Relaxed structures from a DFT study of the Σ51 (551)[1-10] symmetric tilt grain boundary in CsCl-type RhAl

They can include metastable forms and reference structures, such as a clean host or a free molecule. Learned potentials proposed many of the starting structures, and made any amorphous part.

One form of the boundary (116 Al and 116 Rh atoms), relaxed in r2SCAN:
232
Lattice="8.4246 0 0 2.1061 15.0409 0 0 0 24.9273" pbc="T T T"
Rh 2.062 8.998 0.044
Rh 6.289 8.993 0.042
Al 4.172 7.52 0.315
Al 8.384 7.52 0.315
Rh 2.061 6.042 0.586
Rh 6.289 6.049 0.587
Al 4.177 4.582 0.849
Al 8.388 4.582 0.844
Rh 2.073 3.129 1.069
Rh 6.287 3.127 1.064
Al 4.182 1.663 1.224
Al 8.399 1.665 1.212
Rh 2.082 0.165 1.35
Rh 6.293 0.173 1.336
Al 2.079 13.697 1.518
Al 6.29 13.7 1.521
Rh 4.178 12.223 1.637
Rh 8.398 12.218 1.655
Al 2.057 10.732 1.893
Al 6.281 10.745 1.887
Rh 4.156 9.283 2.069
Rh 8.375 9.285 2.095
Al 2.062 7.776 2.391
Al 6.257 7.795 2.409
Rh 4.166 6.327 2.64
Rh 8.39 6.328 2.659
Al 2.073 4.913 3.031
Al 6.283 4.906 3.007
Rh 4.182 3.45 3.205
Rh 8.397 3.446 3.206
Al 2.082 1.998 3.344
Al 6.294 1.997 3.34
Rh 4.188 0.494 3.425
Rh 8.408 0.482 3.419
Al 4.193 14.006 3.546
Al 8.396 14.034 3.505
Rh 2.085 12.48 3.694
Rh 6.299 12.511 3.688
Al 4.163 10.992 3.916
Al 8.342 10.958 4.045
Rh 1.996 9.517 4.148
Rh 6.187 9.587 4.142
Al 4.193 8.098 4.39
Al 8.239 8.117 4.361
Rh 6.225 6.636 4.766
Rh 2.032 6.729 4.778
Rh 2.095 3.789 5.417
Rh 6.3 3.771 5.406
Al 8.403 5.366 5.434
Rh 2.104 0.76 5.507
Rh 6.317 0.767 5.501
Al 4.205 2.274 5.495
Al 8.415 2.277 5.496
Al 4.154 5.414 5.544
Al 6.328 14.244 5.537
Al 2.125 14.266 5.543
Rh 4.209 12.752 5.631
Rh 8.466 12.832 5.581
Al 2.432 11.005 6.035
Al 9.476 8.385 6.547
Rh 3.414 8.75 6.537
Al 5.265 10.571 6.548
Rh 7.113 8.742 6.556
Al 8.091 10.999 7.055
Al 6.376 5.423 7.537
Rh 2.067 12.836 7.513
Rh 6.321 12.751 7.462
Al 8.406 14.264 7.549
Rh 4.213 0.754 7.586
Rh 8.428 0.775 7.592
Al 2.115 2.277 7.6
Al 6.326 2.275 7.596
Al 4.204 14.247 7.557
Rh 4.23 3.767 7.686
Rh 8.434 3.794 7.677
Al 2.129 5.367 7.66
Rh 4.306 6.635 8.326
Rh 8.499 6.731 8.316
Al 2.292 8.118 8.731
Al 6.338 8.098 8.707
Rh 8.535 9.518 8.944
Rh 4.344 9.588 8.952
Al 2.188 10.959 9.047
Al 6.368 10.993 9.179
Rh 4.232 12.511 9.404
Rh 8.447 12.481 9.401
Al 6.338 14.006 9.548
Al 2.135 14.035 9.589
Rh 2.129 0.498 9.672
Rh 6.336 0.48 9.67
Al 4.238 1.995 9.75
Al 8.448 2.002 9.753
Rh 6.347 3.445 9.889
Rh 2.135 3.451 9.888
Al 4.248 4.906 10.085
Al 8.457 4.914 10.062
Rh 2.14 6.33 10.435
Rh 6.365 6.326 10.454
Al 4.273 7.794 10.684
Al 8.469 7.777 10.702
Rh 2.156 9.286 10.999
Rh 6.375 9.283 11.025
Al 4.25 10.745 11.205
Al 8.474 10.734 11.2
Rh 2.133 12.219 11.439
Rh 6.354 12.223 11.457
Al 4.241 13.698 11.566
Al 8.451 13.701 11.581
Rh 4.237 0.166 11.746
Rh 0.025 0.173 11.755
Al 2.135 1.667 11.881
Al 6.345 1.662 11.869
Rh 4.243 3.126 12.029
Rh 8.457 3.13 12.025
Al 2.142 4.583 12.249
Al 6.353 4.582 12.245
Rh 4.242 6.048 12.506
Rh 8.469 6.043 12.508
Al 2.147 7.521 12.778
Al 6.359 7.52 12.779
Rh 8.469 8.999 13.05
Rh 4.242 8.992 13.051
Al 2.142 10.459 13.308
Al 6.353 10.459 13.313
Rh 4.243 11.914 13.527
Rh 8.457 11.912 13.533
Al 2.132 13.376 13.676
Al 6.349 13.378 13.688
Rh 4.238 14.868 13.8
Rh 8.449 14.876 13.813
Al 4.24 1.341 13.985
Al 8.451 1.344 13.982
Rh 2.133 2.823 14.118
Rh 6.353 2.818 14.1
Al 4.25 4.296 14.351
Al 8.474 4.308 14.357
Rh 6.375 5.757 14.532
Rh 2.156 5.756 14.558
Al 4.273 7.246 14.873
Al 8.469 7.265 14.855
Rh 2.141 8.713 15.122
Rh 6.365 8.714 15.103
Al 4.248 10.135 15.471
Al 8.458 10.128 15.495
Rh 2.134 11.595 15.669
Rh 6.349 11.591 15.669
Al 4.237 13.043 15.803
Al 8.449 13.043 15.807
Rh 6.343 14.547 15.889
Rh 2.123 14.559 15.883
Al 2.134 1.007 15.969
Al 6.338 1.035 16.01
Rh 4.232 2.53 16.152
Rh 8.446 2.561 16.157
Al 6.368 4.048 16.379
Al 2.189 4.083 16.508
Rh 4.344 5.453 16.605
Rh 8.535 5.524 16.612
Al 2.292 6.924 16.825
Al 6.338 6.943 16.853
Rh 8.499 8.312 17.242
Rh 4.306 8.405 17.23
Al 2.128 9.675 17.898
Rh 4.23 11.27 17.87
Rh 8.436 11.252 17.88
Al 4.203 0.797 18.001
Al 8.406 0.775 18.007
Rh 2.065 2.209 18.044
Al 6.376 9.627 18.007
Al 2.115 12.764 17.96
Al 6.326 12.767 17.958
Rh 4.214 14.274 17.965
Rh 8.427 14.281 17.971
Rh 6.321 2.289 18.095
Al 8.099 4.036 18.498
Al 5.266 4.47 19.012
Rh 3.418 6.299 19.02
Rh 7.117 6.291 19.001
Al 1.054 6.656 19.01
Al 2.44 4.042 19.519
Rh 4.209 2.29 19.926
Al 2.125 0.777 20.013
Al 6.327 0.794 20.021
Rh 8.463 2.205 19.977
Al 4.155 9.618 20.001
Rh 6.318 14.287 20.049
Al 8.402 9.674 20.124
Rh 2.096 11.247 20.141
Rh 6.3 11.274 20.149
Al 4.205 12.765 20.06
Al 8.416 12.764 20.063
Rh 2.103 14.266 20.056
Rh 2.032 8.31 20.78
Rh 6.225 8.406 20.79
Al 4.193 6.943 21.17
Al 8.239 6.923 21.195
Rh 1.996 5.523 21.408
Rh 6.187 5.453 21.416
Al 8.342 4.082 21.51
Al 4.163 4.048 21.643
Rh 6.299 2.53 21.867
Rh 2.084 2.56 21.864
Al 4.193 1.035 22.011
Al 8.396 1.006 22.052
Rh 8.402 14.543 22.135
Rh 4.194 14.561 22.134
Al 2.083 13.039 22.217
Al 6.293 13.046 22.213
Rh 4.184 11.596 22.353
Rh 8.396 11.59 22.352
Al 2.074 10.127 22.526
Al 6.283 10.135 22.549
Rh 4.166 8.715 22.918
Rh 8.39 8.711 22.899
Al 6.258 7.247 23.147
Al 2.062 7.264 23.166
Rh 4.156 5.758 23.489
Rh 8.375 5.755 23.462
Al 2.057 4.307 23.664
Al 6.281 4.296 23.669
Rh 4.177 2.817 23.92
Rh 8.398 2.822 23.902
Al 2.08 1.34 24.045
Al 6.29 1.343 24.03
Rh 2.082 14.868 24.219
Rh 6.293 14.875 24.209
Al 4.186 13.379 24.333
Al 8.396 13.374 24.345
Rh 2.074 11.91 24.489
Rh 6.288 11.915 24.492
Al 4.177 10.459 24.709
Al 8.389 10.458 24.712

One form of the boundary (114 Al and 114 Rh atoms), relaxed in r2SCAN:
228
Lattice="8.4246 0 0 2.1061 15.0409 0 0 0 24.4706" pbc="T T T"
Al 5.241 13.608 0.01
Rh 7.357 12.135 0.264
Rh 3.14 12.161 0.293
Al 5.246 10.693 0.477
Al 9.468 10.707 0.454
Rh 3.143 9.197 0.595
Rh 7.363 9.197 0.593
Al 5.254 7.704 0.708
Al 9.465 7.676 0.746
Rh 3.146 6.169 0.885
Rh 7.362 6.169 0.884
Al 5.254 4.645 1.083
Al 1.035 4.661 1.078
Rh 3.137 3.199 1.245
Rh 7.359 3.197 1.24
Al 5.255 1.723 1.52
Al 1.023 1.676 1.555
Rh 3.128 0.273 1.791
Rh 7.359 0.289 1.763
Al 7.366 13.84 2.104
Al 3.121 13.925 2.249
Rh 9.468 12.45 2.411
Rh 5.243 12.456 2.443
Al 3.14 11.022 2.602
Al 7.365 11.017 2.603
Al 7.371 8.01 2.749
Rh 5.256 9.506 2.678
Rh 9.468 9.495 2.675
Rh 5.256 6.508 2.831
Al 3.14 8.011 2.752
Rh 1.044 6.445 2.921
Al 3.113 4.886 3.168
Al 7.384 4.876 3.166
Rh 1.033 3.414 3.28
Rh 5.236 3.465 3.322
Al 3.142 2.005 3.583
Al 7.296 2.014 3.683
Rh 5.282 0.515 3.775
Rh 1.01 0.634 3.995
Al 5.249 14.273 4.546
Rh 7.383 12.762 4.648
Rh 3.135 12.786 4.701
Rh 3.148 6.775 4.835
Rh 7.38 6.773 4.832
Al 5.263 8.238 4.811
Al 9.476 8.243 4.813
Rh 3.157 9.77 4.782
Rh 7.367 9.759 4.782
Al 5.262 11.294 4.776
Al 9.471 11.295 4.758
Al 5.269 5.338 4.857
Al 9.426 14.537 5.049
Al 1.042 4.983 5.085
Al 4.541 1.471 5.793
Rh 2.403 2.847 5.767
Rh 8.154 2.863 5.798
Rh 5.281 3.647 6.463
Al 3.2 5.076 6.607
Al 7.355 5.081 6.611
Rh 1.06 6.728 6.795
Rh 5.274 6.731 6.82
Al 3.155 8.216 6.852
Al 7.385 8.212 6.853
Rh 5.269 9.726 6.892
Rh 9.48 9.751 6.891
Al 3.163 11.257 6.903
Al 7.374 11.263 6.886
Rh 5.261 12.742 7.014
Rh 9.487 12.745 7.023
Al 3.192 14.316 7.009
Al 7.372 14.195 7.259
Rh 3.197 0.613 7.738
Rh 7.373 0.585 7.672
Al 1.066 2.063 7.792
Al 5.328 1.987 8.215
Rh 3.192 3.442 8.425
Rh 7.38 3.438 8.425
Al 1.07 4.882 8.495
Al 5.28 4.922 8.601
Rh 3.161 6.454 8.76
Rh 7.391 6.451 8.765
Al 5.276 7.984 8.914
Al 9.486 7.983 8.898
Rh 3.17 9.48 8.992
Rh 7.379 9.481 8.992
Al 5.273 10.989 9.075
Al 9.49 10.987 9.087
Rh 3.171 12.439 9.232
Rh 7.382 12.424 9.242
Al 5.262 13.88 9.471
Al 9.512 13.898 9.454
Rh 1.073 0.301 9.798
Rh 5.283 0.234 9.88
Al 3.165 1.691 10.128
Al 7.406 1.687 10.126
Rh 1.07 3.192 10.406
Rh 5.286 3.185 10.478
Al 7.396 4.646 10.612
Al 3.165 4.659 10.597
Rh 1.065 6.162 10.783
Rh 5.279 6.162 10.785
Al 3.166 7.673 10.93
Al 7.389 7.674 10.931
Rh 5.276 9.183 11.075
Rh 9.491 9.18 11.071
Al 3.17 10.684 11.214
Al 7.387 10.669 11.22
Rh 5.281 12.134 11.386
Rh 9.492 12.136 11.383
Al 3.172 13.613 11.641
Al 7.392 13.581 11.684
Rh 5.286 15.034 11.934
Rh 9.493 15.03 11.929
Al 1.063 1.432 12.21
Al 5.29 1.433 12.245
Rh 3.174 2.906 12.5
Rh 7.39 2.88 12.528
Al 1.062 4.334 12.689
Al 5.285 4.348 12.712
Rh 3.167 5.844 12.828
Rh 7.388 5.844 12.831
Al 5.277 7.337 12.943
Al 1.065 7.365 12.981
Rh 3.169 8.872 13.12
Rh 7.385 8.872 13.121
Al 5.277 10.396 13.318
Al 9.496 10.38 13.313
Rh 3.172 11.844 13.476
Rh 7.393 11.842 13.48
Al 5.276 13.318 13.755
Al 9.508 13.365 13.79
Rh 3.172 14.752 13.998
Rh 7.403 14.768 14.026
Al 3.164 1.201 14.34
Al 7.409 1.116 14.485
Rh 1.062 2.591 14.647
Rh 5.288 2.585 14.679
Al 3.166 4.024 14.839
Al 7.39 4.019 14.837
Rh 1.063 5.546 14.91
Rh 5.275 5.535 14.913
Al 3.16 7.031 14.985
Al 7.391 7.03 14.988
Rh 5.275 8.533 15.066
Rh 9.487 8.595 15.156
Al 3.147 10.165 15.401
Al 7.418 10.155 15.403
Rh 9.498 11.627 15.515
Rh 5.295 11.576 15.558
Al 7.389 13.036 15.818
Al 3.234 13.027 15.918
Rh 5.248 14.526 16.01
Rh 9.521 14.407 16.23
Al 5.282 0.768 16.781
Rh 3.148 2.278 16.883
Rh 7.395 2.255 16.936
Al 1.059 3.746 16.993
Al 5.268 3.747 17.012
Rh 3.164 5.282 17.017
Rh 7.373 5.271 17.017
Al 1.055 6.798 17.049
Al 5.268 6.802 17.046
Rh 3.15 8.267 17.068
Rh 7.382 8.266 17.071
Al 5.262 9.703 17.093
Al 1.105 0.504 17.284
Al 9.488 10.058 17.32
Rh 2.376 12.178 18.033
Rh 8.128 12.194 18.002
Al 5.99 13.57 18.028
Rh 5.25 11.394 18.699
Al 3.176 9.96 18.847
Al 7.33 9.965 18.842
Rh 9.471 8.312 19.031
Al 3.156 3.778 19.121
Al 7.368 3.784 19.139
Rh 1.05 5.29 19.127
Rh 5.262 5.315 19.127
Al 3.145 6.828 19.088
Al 7.375 6.825 19.088
Rh 5.257 8.31 19.055
Al 7.338 0.725 19.244
Rh 5.27 2.299 19.25
Rh 1.044 2.296 19.259
Al 3.158 0.846 19.494
Rh 3.157 14.456 19.907
Al 9.465 12.978 20.027
Rh 7.334 14.428 19.973
Al 5.203 13.054 20.45
Al 9.461 10.159 20.73
Rh 3.151 11.602 20.66
Rh 7.339 11.599 20.66
Al 5.251 10.119 20.837
Rh 3.139 8.59 21.001
Rh 7.369 8.587 20.996
Al 1.045 7.058 21.133
Al 5.255 7.057 21.149
Rh 3.152 5.56 21.227
Rh 7.361 5.561 21.228
Al 1.04 4.054 21.322
Al 5.258 4.052 21.311
Rh 3.148 2.617 21.478
Rh 7.36 2.602 21.467
Al 1.019 1.143 21.69
Al 5.268 1.161 21.706
Rh 9.458 14.74 22.033
Rh 5.248 14.807 22.115
Al 7.366 13.35 22.364
Al 3.124 13.354 22.361
Rh 9.461 11.849 22.641
Rh 5.245 11.856 22.713
Al 3.135 10.395 22.847
Al 7.365 10.382 22.832
Rh 5.252 8.879 23.02
Rh 9.466 8.879 23.018
Al 3.142 7.367 23.166
Al 7.365 7.368 23.166
Rh 1.04 5.861 23.306
Rh 5.255 5.858 23.31
Al 7.36 4.357 23.45
Al 3.144 4.371 23.455
Rh 1.039 2.905 23.619
Rh 5.25 2.907 23.621
Al 7.358 1.427 23.877
Al 3.139 1.46 23.919
Rh 1.037 0.011 24.164
Rh 5.245 0.007 24.17
Al 9.468 13.609 24.446

One form of the boundary (56 Al and 56 Rh atoms), relaxed in r2SCAN:
112
Lattice="4.2123 0 0 2.1061 15.0409 0 0 0 24.125" pbc="T T T"
Al 3.27 13.404 0.217
Rh 5.372 11.925 0.535
Al 3.256 10.462 0.77
Rh 5.352 8.956 0.969
Al 3.248 7.438 1.135
Rh 1.147 5.935 1.27
Al 3.267 4.448 1.434
Rh 1.173 2.984 1.579
Al 3.276 1.514 1.8
Rh 1.163 0.071 2.018
Al 5.363 13.664 2.323
Rh 3.246 12.254 2.657
Al 5.345 10.799 2.842
Rh 3.232 9.286 2.985
Al 1.134 7.725 3.17
Rh 3.253 6.207 3.313
Al 1.19 4.701 3.568
Rh 3.32 3.254 3.666
Al 1.217 1.779 3.935
Rh 3.281 0.336 4.056
Rh 5.322 12.601 4.824
Al 3.244 14.12 4.772
Rh 5.31 9.608 5.038
Al 3.208 11.142 4.964
Al 3.225 8.075 5.089
Rh 1.127 6.495 5.296
Al 3.386 4.865 5.728
Al 3.471 1.925 5.848
Rh 1.348 3.415 5.799
Rh 3.17 6.865 7.118
Al 5.268 8.242 7.113
Rh 3.152 9.827 7.106
Al 5.248 11.316 7.088
Rh 3.132 12.885 7.111
Al 5.186 14.412 7.204
Rh 0.822 0.98 7.728
Al 2.905 2.421 8.237
Rh 0.83 3.782 8.511
Al 2.984 5.14 8.72
Rh 0.985 6.659 9.018
Al 3.094 8.164 9.145
Rh 5.21 9.676 9.188
Al 3.092 11.176 9.235
Rh 5.185 12.643 9.353
Al 3.053 14.136 9.473
Rh 3.025 0.498 9.882
Al 0.907 1.96 10.153
Rh 3.025 3.434 10.574
Al 0.937 4.892 10.767
Rh 3.073 6.385 11.014
Al 5.184 7.885 11.137
Rh 3.078 9.404 11.274
Al 5.175 10.89 11.382
Rh 3.059 12.354 11.512
Al 5.159 13.808 11.74
Rh 0.941 0.209 11.978
Al 3.049 1.637 12.28
Rh 0.946 3.116 12.597
Al 3.062 4.579 12.832
Rh 0.967 6.085 13.031
Al 3.071 7.603 13.197
Rh 5.172 9.106 13.332
Al 3.052 10.592 13.496
Rh 5.146 12.057 13.642
Al 3.043 13.527 13.863
Rh 5.155 14.97 14.08
Al 0.955 1.377 14.385
Rh 3.073 2.787 14.719
Al 0.974 4.242 14.904
Rh 3.086 5.755 15.047
Al 5.184 7.316 15.233
Rh 3.066 8.833 15.376
Al 5.128 10.34 15.631
Rh 2.999 11.787 15.729
Al 5.101 13.262 15.997
Rh 3.038 14.705 16.118
Al 3.074 0.921 16.835
Rh 0.997 2.44 16.886
Al 3.111 3.899 17.027
Rh 1.009 5.433 17.1
Al 3.094 6.966 17.151
Rh 5.191 8.546 17.359
Al 2.932 10.176 17.791
Rh 4.97 11.626 17.862
Al 2.847 13.116 17.91
Rh 3.186 2.156 19.173
Al 1.071 3.725 19.15
Rh 3.167 5.214 19.169
Al 1.05 6.799 19.176
Rh 3.149 8.176 19.181
Al 1.132 0.629 19.267
Rh 5.496 14.061 19.79
Al 3.413 12.62 20.299
Rh 5.489 11.259 20.573
Al 3.334 9.901 20.782
Rh 5.334 8.382 21.08
Al 3.225 6.877 21.207
Al 3.226 3.864 21.297
Rh 1.109 5.365 21.25
Rh 1.134 2.398 21.416
Al 3.265 0.905 21.535
Rh 3.294 14.543 21.944
Al 5.411 13.081 22.215
Rh 3.293 11.607 22.637
Al 5.381 10.149 22.83
Rh 3.245 8.655 23.077
Al 1.135 7.156 23.199
Rh 3.24 5.637 23.336
Al 1.143 4.151 23.444
Rh 3.259 2.686 23.575
Al 1.16 1.233 23.803
Rh 5.377 14.832 24.041

One form of the boundary (56 Al and 56 Rh atoms), relaxed in r2SCAN:
112
Lattice="4.2123 0 0 2.1061 15.0409 0 0 0 24.1681" pbc="T T T"
Rh 3.159 12.166 0.247
Al 5.265 10.702 0.412
Rh 3.159 9.165 0.571
Al 5.265 7.614 0.737
Rh 3.159 6.066 0.887
Al 1.053 4.545 1.048
Rh 3.159 3.07 1.159
Al 1.053 1.596 1.403
Rh 3.159 0.2 1.54
Rh 5.265 12.486 2.39
Al 3.159 14.045 2.398
Al 3.159 11.031 2.52
Rh 5.265 9.471 2.609
Al 3.159 7.936 2.694
Rh 1.053 6.334 2.88
Al 3.159 4.707 3.129
Rh 1.053 3.266 3.219
Al 3.159 1.687 3.48
Al 5.265 11.23 4.635
Rh 3.159 12.745 4.641
Rh 3.159 6.651 4.743
Al 5.265 8.153 4.696
Rh 3.159 9.709 4.672
Al 5.265 14.287 4.745
Rh 1.053 0.724 4.832
Al 1.053 4.806 5.071
Rh 3.159 3.23 5.334
Al 3.159 5.249 6.648
Rh 1.053 6.723 6.699
Al 3.159 8.199 6.724
Rh 5.265 9.71 6.752
Al 3.159 11.214 6.774
Rh 5.265 12.703 6.848
Al 1.053 2.293 6.905
Al 3.159 14.294 6.948
Rh 3.159 0.681 7.251
Rh 3.159 3.439 8.17
Al 1.053 4.887 8.393
Rh 3.159 6.507 8.689
Al 5.265 8.012 8.779
Rh 3.159 9.512 8.847
Al 5.265 11.018 8.91
Rh 3.159 12.488 9.002
Al 5.265 14 9.141
Rh 1.053 0.39 9.407
Al 3.159 1.731 9.817
Rh 1.053 3.233 10.221
Al 3.159 4.64 10.438
Rh 1.053 6.202 10.644
Al 3.159 7.733 10.826
Rh 5.265 9.242 10.921
Al 3.159 10.754 11.033
Rh 5.265 12.209 11.139
Al 3.159 13.701 11.299
Rh 3.159 0.049 11.573
Al 1.053 1.486 11.913
Rh 3.159 2.875 12.331
Al 1.053 4.339 12.496
Rh 3.159 5.876 12.655
Al 1.053 7.427 12.821
Rh 3.159 8.975 12.971
Al 5.265 10.496 13.132
Rh 3.159 11.971 13.243
Al 5.265 13.444 13.487
Rh 3.159 14.841 13.624
Al 3.159 0.996 14.482
Rh 1.053 2.555 14.475
Al 3.159 4.01 14.604
Rh 1.053 5.57 14.693
Al 3.159 7.104 14.778
Rh 5.265 8.707 14.964
Al 3.159 10.334 15.213
Rh 5.265 11.775 15.303
Al 3.159 13.354 15.564
Rh 3.159 2.296 16.725
Al 1.053 3.811 16.719
Al 1.053 0.754 16.829
Rh 3.159 5.332 16.756
Al 1.053 6.887 16.78
Rh 3.159 8.39 16.827
Rh 5.265 14.317 16.916
Al 5.265 10.235 17.155
Rh 3.159 11.811 17.418
Al 3.159 9.792 18.732
Rh 1.053 5.33 18.836
Al 3.159 6.841 18.808
Rh 5.265 8.317 18.783
Rh 1.053 2.338 18.932
Al 3.159 3.827 18.859
Al 3.159 0.747 19.032
Al 5.265 12.748 18.989
Rh 3.159 14.36 19.335
Rh 3.159 11.602 20.254
Al 5.265 10.154 20.477
Rh 3.159 8.534 20.773
Rh 3.159 5.529 20.931
Al 1.053 7.028 20.863
Al 1.053 4.023 20.994
Rh 3.159 2.553 21.086
Al 1.053 1.041 21.225
Rh 5.265 14.651 21.491
Al 3.159 13.31 21.901
Rh 5.265 11.808 22.305
Al 3.159 10.401 22.522
Rh 5.265 8.839 22.728
Al 3.159 7.308 22.91
Rh 1.053 5.798 23.005
Al 3.159 4.287 23.117
Rh 1.053 2.832 23.223
Al 3.159 1.34 23.383
Rh 3.159 14.991 23.657
Al 5.265 13.555 23.997

One form of the boundary (60 Al and 60 Rh atoms), relaxed in r2SCAN:
120
Lattice="4.2123 0 0 2.1061 15.0409 0 0 0 25.7688" pbc="T T T"
Al 3.027 13.335 0.203
Rh 5.148 11.852 0.401
Al 3.051 10.38 0.604
Rh 5.165 8.903 0.785
Al 3.059 7.441 0.939
Rh 0.951 5.973 1.096
Al 3.048 4.501 1.301
Rh 0.932 3.038 1.497
Al 3.023 1.57 1.733
Rh 0.906 0.087 1.973
Al 5.127 13.623 2.218
Rh 3.036 12.14 2.446
Al 5.158 10.677 2.692
Rh 3.065 9.247 2.925
Al 5.177 7.804 3.078
Rh 3.074 6.316 3.184
Al 0.957 4.798 3.392
Rh 3.049 3.307 3.555
Al 0.895 1.804 3.86
Rh 2.978 0.353 4.002
Al 2.973 13.902 4.297
Rh 5.13 12.43 4.455
Rh 5.201 9.631 5.111
Al 3.062 11.156 5.067
Al 3.105 8.183 5.239
Al 3.086 5.15 5.339
Rh 1.003 6.664 5.286
Rh 0.973 3.602 5.552
Al 2.912 1.977 5.996
Rh 0.736 0.533 6.119
Al 4.93 14.103 6.175
Rh 3.156 3.956 7.386
Al 1.056 5.325 7.387
Rh 3.171 6.897 7.384
Al 5.286 8.38 7.382
Rh 3.189 9.941 7.406
Al 5.345 11.488 7.387
Rh 3.414 13.079 8.03
Al 5.551 14.508 8.555
Rh 1.307 0.843 8.792
Al 3.364 2.204 8.97
Rh 1.137 3.733 9.279
Al 3.238 5.238 9.424
Rh 1.118 6.744 9.48
Al 3.235 8.243 9.53
Rh 5.357 9.701 9.659
Al 3.28 11.19 9.762
Rh 5.419 12.589 10.191
Al 3.332 14.061 10.447
Rh 3.321 0.512 10.845
Al 1.195 1.972 11.029
Rh 3.267 3.467 11.271
Al 1.151 4.954 11.408
Rh 3.25 6.46 11.582
Al 1.15 7.944 11.685
Rh 3.264 9.394 11.836
Al 5.382 10.841 12.041
Rh 3.289 12.29 12.285
Al 5.404 13.742 12.543
Rh 1.196 0.198 12.83
Al 3.291 1.706 13.088
Rh 1.171 3.189 13.286
Al 3.267 4.661 13.489
Rh 1.153 6.138 13.67
Al 3.259 7.6 13.824
Rh 5.368 9.068 13.981
Al 3.27 10.54 14.185
Rh 5.387 12.003 14.382
Al 3.296 13.471 14.618
Rh 5.413 14.954 14.858
Al 1.192 1.417 15.102
Rh 3.282 2.901 15.331
Al 1.16 4.364 15.577
Rh 3.254 5.794 15.809
Al 1.141 7.237 15.962
Rh 3.244 8.724 16.068
Al 5.361 10.243 16.277
Rh 3.269 11.734 16.44
Al 5.424 13.237 16.744
Rh 3.34 14.688 16.887
Al 3.345 1.139 17.181
Rh 1.188 2.611 17.34
Al 3.256 3.885 17.951
Rh 1.117 5.41 17.995
Al 3.214 6.858 18.124
Rh 5.315 8.377 18.17
Al 3.232 9.891 18.223
Rh 5.346 11.439 18.437
Al 3.406 13.063 18.88
Rh 5.582 14.508 19.004
Al 1.389 0.938 19.059
Al 0.973 3.553 20.271
Rh 3.129 5.1 20.291
Al 1.032 6.661 20.266
Rh 3.147 8.144 20.269
Al 5.262 9.716 20.271
Rh 3.163 11.085 20.271
Rh 2.905 1.962 20.914
Al 0.767 0.533 21.44
Rh 5.012 14.197 21.676
Al 2.955 12.837 21.855
Rh 5.182 11.308 22.164
Al 3.081 9.803 22.308
Al 3.083 6.798 22.414
Rh 5.2 8.297 22.365
Rh 0.962 5.34 22.544
Al 3.038 3.851 22.647
Rh 0.899 2.452 23.076
Al 2.986 0.979 23.331
Rh 2.997 14.529 23.729
Al 5.123 13.069 23.913
Rh 3.051 11.573 24.155
Al 5.168 10.087 24.293
Rh 3.068 8.581 24.466
Al 5.169 7.097 24.57
Rh 3.054 5.647 24.721
Al 0.937 4.2 24.925
Rh 3.029 2.751 25.169
Al 0.914 1.299 25.427
Rh 5.122 14.842 25.715

One form of the boundary (60 Al and 60 Rh atoms), relaxed in r2SCAN:
120
Lattice="4.2123 0 0 2.1061 15.0409 0 0 0 25.6396" pbc="T T T"
Al 0.529 0.069 0.113
Rh 4.74 13.617 0.304
Al 2.655 12.139 0.53
Rh 4.788 10.666 0.73
Al 2.712 9.199 0.936
Rh 4.838 7.733 1.128
Al 2.744 6.234 1.377
Rh 4.851 4.759 1.547
Al 2.683 3.29 1.829
Rh 0.538 1.838 1.99
Al 2.604 0.389 2.202
Rh 2.576 13.93 2.341
Al 4.706 12.429 2.605
Rh 2.647 10.953 2.81
Al 4.826 9.493 3.071
Rh 2.778 8.052 3.221
Al 4.906 6.579 3.376
Rh 2.831 5.066 3.578
Rh 2.546 2.091 4.111
Al 0.512 3.508 4.061
Al 0.344 0.679 4.338
Rh 4.519 14.22 4.4
Al 2.452 12.751 4.58
Rh 4.742 11.258 4.894
Al 2.854 9.821 5.342
Rh 5.072 8.395 5.386
Rh 0.956 5.46 5.508
Al 3.024 6.857 5.454
Al 1.904 0.853 6.535
Al 4.092 12.984 6.521
Rh 6.191 14.429 6.546
Rh 3.85 2.321 6.806
Al 1.674 3.639 6.969
Rh 3.394 5.302 7.434
Al 1.309 6.787 7.57
Rh 3.418 8.274 7.672
Al 1.397 9.723 7.725
Rh 3.665 11.143 8.123
Al 5.895 12.619 8.38
Al 3.755 0.579 8.73
Rh 3.799 14.117 8.653
Rh 1.595 2.003 8.964
Al 3.637 3.47 9.124
Rh 1.424 4.954 9.422
Al 3.534 6.464 9.591
Rh 1.448 7.939 9.81
Al 3.598 9.389 9.978
Rh 1.548 10.848 10.209
Al 3.685 12.309 10.421
Rh 5.812 13.81 10.673
Al 1.588 0.252 10.869
Rh 3.672 1.72 11.055
Al 1.533 3.193 11.246
Rh 3.599 4.662 11.475
Al 1.484 6.141 11.652
Rh 3.591 7.622 11.888
Al 1.496 9.103 12.104
Rh 3.62 10.565 12.297
Al 5.755 12.029 12.513
Rh 3.672 13.502 12.728
Al 5.79 14.972 12.932
Rh 1.578 1.423 13.124
Al 3.663 2.902 13.35
Rh 1.531 4.374 13.55
Al 3.607 5.842 13.756
Rh 1.481 7.308 13.948
Al 3.574 8.807 14.197
Rh 1.468 10.282 14.367
Al 3.636 11.75 14.649
Rh 5.781 13.203 14.81
Al 3.715 14.652 15.022
Rh 3.742 1.11 15.161
Al 1.613 2.611 15.425
Rh 3.672 4.087 15.63
Al 1.492 5.548 15.891
Rh 3.54 6.988 16.041
Al 1.413 8.462 16.196
Rh 3.487 9.975 16.398
Al 5.807 11.533 16.881
Rh 3.773 12.95 16.931
Rh 1.8 0.821 17.219
Al 5.974 14.362 17.157
Al 3.867 2.29 17.4
Rh 1.576 3.783 17.714
Al 3.464 5.22 18.162
Rh 1.247 6.645 18.206
Al 3.295 8.184 18.274
Rh 5.362 9.581 18.328
Al 2.226 2.057 19.341
Rh 0.127 0.612 19.366
Al 4.414 14.188 19.354
Rh 2.468 12.72 19.625
Al 4.645 11.401 19.789
Rh 2.925 9.738 20.253
Al 5.01 8.254 20.39
Al 4.922 5.318 20.545
Rh 2.9 6.767 20.492
Rh 2.654 3.898 20.942
Al 0.423 2.422 21.2
Rh 2.519 0.924 21.473
Al 2.563 14.462 21.55
Rh 4.723 13.038 21.784
Al 2.682 11.571 21.944
Rh 4.894 10.087 22.242
Al 2.784 8.577 22.411
Rh 4.87 7.102 22.63
Al 2.721 5.652 22.798
Rh 4.771 4.193 23.029
Al 2.634 2.732 23.241
Rh 0.506 1.231 23.493
Al 4.73 14.789 23.689
Rh 2.646 13.321 23.875
Al 4.785 11.848 24.066
Rh 2.719 10.379 24.295
Al 4.834 8.9 24.472
Rh 2.727 7.419 24.708
Al 4.823 5.938 24.924
Rh 2.698 4.476 25.117
Al 0.563 3.012 25.332
Rh 2.647 1.539 25.548
